Relaxed structures: I4/m Nb5Te4(110) on P63/mmc TiSe(10-10)

4 cells of Nb5Te4(110) on 5 of TiSe(10-10), with [001] along [1-21-3]; the film is strained by +4.4% and +2.6% in the plane and −1.9% along its normal. The learned potential PET-MAD placed the film on the substrate, for up to three pairs of terminations. DFT then relaxed up to 6 Å on each side of the interface, with the rest of the substrate held and the rest of the film rigid, and the same atoms of each slab alone.

The interface (40 Nb, 40 Se, 32 Te and 40 Ti atoms), relaxed in r2SCAN+rVV10:
152
Lattice="3.4147 6.7532 0 -13.6588 6.7532 0 0 0 38.4" pbc="T T F"
Se -0.001 1.687 6.597
Se -10.245 8.441 6.597
Se -6.831 8.441 6.597
Se -3.416 8.441 6.597
Se -0.001 8.441 6.597
Ti -5.123 3.178 7.876
Ti -1.709 3.178 7.876
Ti -11.954 6.948 7.878
Ti -8.539 6.948 7.878
Ti -5.125 6.948 7.878
Ti -1.71 6.948 7.878
Ti 1.705 6.948 7.878
Ti -11.953 9.931 7.876
Ti -8.538 9.931 7.876
Ti -5.123 9.931 7.876
Se -10.245 5.065 8.462
Se -6.83 5.065 8.462
Se -3.416 5.065 8.462
Se -0.001 5.065 8.462
Se -10.245 11.819 8.462
Se -1.712 1.69 9.787
Se -11.956 8.443 9.787
Se -8.541 8.443 9.787
Se -5.126 8.443 9.787
Se -1.712 8.443 9.787
Ti -6.833 3.418 10.583
Ti -3.418 3.418 10.583
Ti -0.003 3.418 10.583
Ti -10.247 6.711 10.58
Ti -6.833 6.711 10.58
Ti -3.418 6.711 10.58
Ti -0.003 6.711 10.58
Ti -10.247 10.171 10.583
Ti -6.833 10.171 10.583
Ti -10.247 13.464 10.58
Se -8.539 5.067 11.59
Se -5.124 5.067 11.59
Se -1.709 5.067 11.59
Se 1.705 5.067 11.59
Se -8.539 11.82 11.59
Se -3.411 1.713 12.646
Se -0.028 1.714 12.639
Se -10.261 8.442 12.618
Se -6.83 8.45 12.606
Se -3.377 8.433 12.658
Ti -11.989 6.779 13.61
Ti -5.155 6.779 13.553
Ti -8.547 10.106 13.566
Ti -1.755 3.368 13.716
Ti -8.514 6.803 13.684
Ti 1.693 6.803 13.689
Ti -11.955 10.069 13.74
Ti -5.125 10.055 13.73
Ti -5.062 3.371 13.763
Ti -1.628 6.809 13.773
Se -10.241 5.075 14.377
Se 0.019 5.046 14.512
Se -6.832 5.063 14.464
Se -10.266 11.807 14.456
Se -3.399 5.161 14.578
Se -11.937 8.349 15.703
Se -5.075 8.313 15.732
Se -8.579 8.524 15.661
Se -1.728 1.716 15.763
Se -1.675 8.488 15.782
Ti -6.693 10.2 16.19
Ti -10.139 6.605 16.321
Ti -7.08 6.654 16.316
Ti -10.265 13.368 16.344
Ti -6.847 3.499 16.39
Ti 0.16 3.454 16.395
Ti -0.083 6.612 16.419
Ti -10.382 10.23 16.437
Ti -3.483 3.567 16.457
Ti -3.173 6.655 16.702
Se -8.495 11.714 17.193
Se -5.272 5.31 17.542
Se -1.593 4.883 17.57
Se -8.582 4.955 17.569
Se 1.755 5.153 17.669
Te -2.606 7.471 19.513
Te -10.225 9 19.535
Te -3.808 3.692 19.887
Te -8.097 12.22 20.058
Nb -5.124 6.179 20.182
Nb -6.664 3.404 20.359
Nb -12.891 7.939 20.4
Nb -10.911 11.768 20.359
Te 1.378 7.482 20.53
Te -6.026 9.041 20.601
Te -0.033 4.016 20.744
Te -7.862 5.932 20.67
Nb -2.56 5.53 21.742
Nb -10.121 7.19 21.829
Nb -1.123 8.466 21.8
Nb -8.668 10.064 21.796
Nb -3.783 7.887 22.239
Nb -11.361 9.617 22.276
Nb -5.235 4.548 22.356
Nb -9.476 12.888 22.425
Nb -0.465 1.922 22.689
Nb 1.377 5.623 22.721
Nb -4.597 10.611 22.695
Nb -6.535 7.173 22.801
Te -2.91 3.288 23.691
Te -7.121 11.719 23.752
Te -1.145 6.646 23.962
Te -8.827 8.345 24.029
Nb -3.925 5.928 24.392
Nb -11.608 7.617 24.392
Nb -2.218 9.305 24.392
Nb -9.901 10.993 24.392
Te 0.971 3.528 24.799
Te -6.712 5.216 24.799
Te 2.678 6.905 24.799
Te -5.005 8.593 24.799
Te -2.939 5.467 26.966
Te -10.623 7.155 26.966
Te -1.232 8.844 26.966
Te -8.915 10.532 26.966
Nb -5.722 4.76 27.37
Nb -4.015 8.136 27.37
Nb -11.698 9.825 27.37
Nb -9.99 13.201 27.37
Te -0.82 2.34 27.836
Te 0.887 5.716 27.836
Te -6.796 7.405 27.836
Te -5.089 10.781 27.836
Nb -3.251 3.514 29.019
Nb -1.544 6.89 29.019
Nb -9.227 8.579 29.019
Nb -7.52 11.955 29.019
Nb -4.454 6.239 29.378
Nb -12.137 7.927 29.378
Nb -2.746 9.616 29.378
Nb -10.429 11.304 29.378
Nb 0.394 3.849 29.945
Nb -7.289 5.538 29.945
Nb 2.102 7.226 29.945
Nb -5.581 8.914 29.945
Nb -4.721 4.25 31.248
Te -1.948 4.974 31.184
Te -9.631 6.663 31.184
Nb -3.014 7.626 31.248
Te -0.241 8.351 31.184
Nb -10.697 9.314 31.248
Te -7.924 10.039 31.184
Nb -8.989 12.691 31.248
Te 0.245 1.808 31.979
Te 1.952 5.184 31.979
Te -5.731 6.873 31.979
Te -4.023 10.249 31.979

The strained slab of I4/m Nb5Te4(110) alone (40 Nb and 32 Te atoms), relaxed in r2SCAN+rVV10:
72
Lattice="3.4147 6.7532 0 -13.6588 6.7532 0 0 0 25.6" pbc="T T F"
Te -2.557 7.412 6.582
Te -10.25 9.084 6.588
Te -3.908 3.878 6.746
Te -8.196 12.28 6.749
Nb -6.665 3.407 7.386
Te -7.941 5.929 7.45
Nb -5.157 6.341 7.409
Nb -12.889 8.013 7.386
Nb -10.921 11.806 7.418
Te 1.397 7.526 7.468
Te -0.036 4.097 7.644
Te -6.03 9.133 7.652
Nb -2.515 5.544 8.767
Nb -10.186 7.204 8.759
Nb -1.029 8.499 8.758
Nb -8.716 10.175 8.77
Nb -3.695 7.981 9.259
Nb -11.379 9.647 9.262
Nb -5.186 4.5 9.35
Nb -9.452 12.937 9.351
Nb -0.448 1.968 9.644
Nb -7.967 3.984 9.643
Nb 1.371 5.663 9.676
Nb -6.472 7.066 9.669
Te -2.863 3.322 10.709
Te -7.121 11.77 10.711
Te -1.131 6.706 10.944
Te -8.828 8.376 10.948
Nb -3.913 5.969 11.364
Nb -11.596 7.657 11.364
Nb -2.205 9.345 11.364
Nb -9.888 11.033 11.364
Te 0.983 3.568 11.77
Te -6.7 5.256 11.77
Te 2.691 6.945 11.77
Te -4.992 8.633 11.77
Te -2.927 5.507 13.937
Te -10.61 7.195 13.937
Te -1.22 8.884 13.937
Te -8.903 10.572 13.937
Nb -5.709 4.8 14.342
Nb -4.002 8.176 14.342
Nb -11.685 9.865 14.342
Nb -9.978 13.241 14.342
Te -0.808 2.38 14.807
Te 0.9 5.757 14.807
Te -6.784 7.445 14.807
Te -5.076 10.822 14.807
Nb -3.239 3.554 15.991
Nb -1.532 6.931 15.991
Nb -9.215 8.619 15.991
Nb -7.507 11.995 15.991
Nb -4.441 6.279 16.349
Nb -12.124 7.967 16.349
Nb -2.734 9.656 16.349
Nb -10.417 11.344 16.349
Nb 0.407 3.89 16.917
Nb -7.276 5.578 16.917
Nb 2.114 7.266 16.917
Nb -5.569 8.954 16.917
Nb -4.708 4.29 18.219
Te -1.935 5.015 18.155
Te -9.618 6.703 18.155
Nb -3.001 7.666 18.219
Te -0.228 8.391 18.155
Nb -10.684 9.354 18.219
Te -7.911 10.079 18.155
Nb -8.977 12.731 18.219
Te 0.258 1.848 18.95
Te 1.965 5.224 18.95
Te -5.718 6.913 18.95
Te -4.011 10.289 18.95
